Relaxed point defects in Zr3Ge2 (P4/mbm)

Each is one defect in a periodic cell, named by the atoms that it adds and removes. Nearby atoms may have rearranged, and its site needn't be the most stable one. Unless it was free, the lattice is the bulk crystal's, which may come from another functional.

One Zr vacancy (Ge24Zr35), relaxed in PBEsol:
59
Lattice="7.159 7.159 0 -7.159 7.159 0 0 0 11.0666" pbc="T T T"
Ge 0.913 2.661 0
Zr -3.58 3.58 0
Zr 3.58 3.58 0
Ge -0.908 4.5 0
Ge -4.498 6.246 0
Ge 2.659 6.251 0
Zr 0 7.159 0
Ge -2.659 8.067 0
Ge 4.498 8.073 0
Ge 0.908 9.818 0
Ge -0.913 11.657 0
Zr -1.223 2.34 1.831
Zr 1.236 4.809 1.839
Zr -2.351 5.923 1.839
Zr 4.819 5.936 1.831
Zr -4.819 8.382 1.831
Zr 2.351 8.395 1.839
Zr -1.236 9.51 1.839
Zr 1.223 11.978 1.831
Ge 0.92 2.652 3.687
Zr -3.58 3.58 3.652
Zr 3.58 3.58 3.652
Ge -0.918 4.495 3.678
Ge -4.507 6.239 3.687
Ge 2.664 6.241 3.678
Zr 0 7.159 3.683
Ge -2.664 8.077 3.678
Ge 4.507 8.079 3.687
Ge 0.918 9.823 3.678
Ge -0.92 11.666 3.687
Zr 0 0 3.82
Zr -1.239 2.366 5.533
Zr 1.231 4.81 5.533
Zr -2.349 5.928 5.533
Zr 4.793 5.92 5.533
Zr -4.793 8.398 5.533
Zr 2.349 8.39 5.533
Zr -1.231 9.508 5.533
Zr 1.239 11.952 5.533
Zr 0 0 7.246
Ge 0.92 2.652 7.379
Zr -3.58 3.58 7.415
Zr 3.58 3.58 7.415
Ge -0.918 4.495 7.389
Ge -4.507 6.239 7.379
Ge 2.664 6.241 7.389
Zr 0 7.159 7.384
Ge -2.664 8.077 7.389
Ge 4.507 8.079 7.379
Ge 0.918 9.823 7.389
Ge -0.92 11.666 7.379
Zr -1.223 2.34 9.235
Zr 1.236 4.809 9.228
Zr -2.351 5.923 9.228
Zr 4.819 5.936 9.235
Zr -4.819 8.382 9.235
Zr 2.351 8.395 9.228
Zr -1.236 9.51 9.228
Zr 1.223 11.978 9.235

One Ge vacancy (Ge23Zr36), relaxed in PBEsol:
59
Lattice="7.159 7.159 0 -7.159 7.159 0 0 0 11.0666" pbc="T T T"
Ge 0.917 2.672 0
Zr -3.578 3.587 0
Zr 3.549 3.592 0
Ge -0.907 4.497 0
Ge -4.498 6.241 0
Zr 0.013 7.128 0
Zr -7.152 7.16 0
Ge 4.447 8.027 0
Ge -2.648 8.09 0
Ge 0.917 9.796 0
Ge -0.942 11.656 0
Zr -1.229 2.35 1.828
Zr -2.346 5.933 1.836
Zr 4.813 5.943 1.838
Zr -4.806 8.393 1.836
Zr 2.364 8.392 1.838
Zr -1.228 9.511 1.843
Zr 1.225 11.963 1.833
Zr 1.219 4.799 1.851
Ge 0.919 2.662 3.685
Zr 3.574 3.582 3.677
Ge -0.918 4.499 3.685
Ge -4.5 6.239 3.687
Ge 2.662 6.242 3.656
Zr 0.003 7.154 3.677
Zr 7.156 7.158 3.672
Ge -2.657 8.081 3.686
Ge 4.506 8.085 3.687
Ge 0.924 9.815 3.684
Zr 3.578 10.735 3.672
Ge -0.923 11.662 3.684
Zr -1.226 2.353 5.533
Zr 1.24 4.819 5.533
Zr -2.35 5.933 5.533
Zr 4.809 5.934 5.533
Zr -4.806 8.389 5.533
Zr 2.354 8.388 5.533
Zr -1.228 9.511 5.533
Zr 1.227 11.966 5.533
Ge 0.919 2.662 7.382
Zr 3.574 3.582 7.39
Ge -0.918 4.499 7.382
Ge -4.5 6.239 7.38
Ge 2.662 6.242 7.41
Zr 0.003 7.154 7.39
Zr 7.156 7.158 7.395
Ge -2.657 8.081 7.38
Ge 4.506 8.085 7.379
Ge 0.924 9.815 7.383
Zr 3.578 10.735 7.395
Ge -0.923 11.662 7.383
Zr -1.229 2.35 9.238
Zr 1.219 4.799 9.215
Zr -2.346 5.933 9.231
Zr 4.813 5.943 9.229
Zr -4.806 8.393 9.231
Zr 2.364 8.392 9.229
Zr -1.228 9.511 9.224
Zr 1.225 11.963 9.234
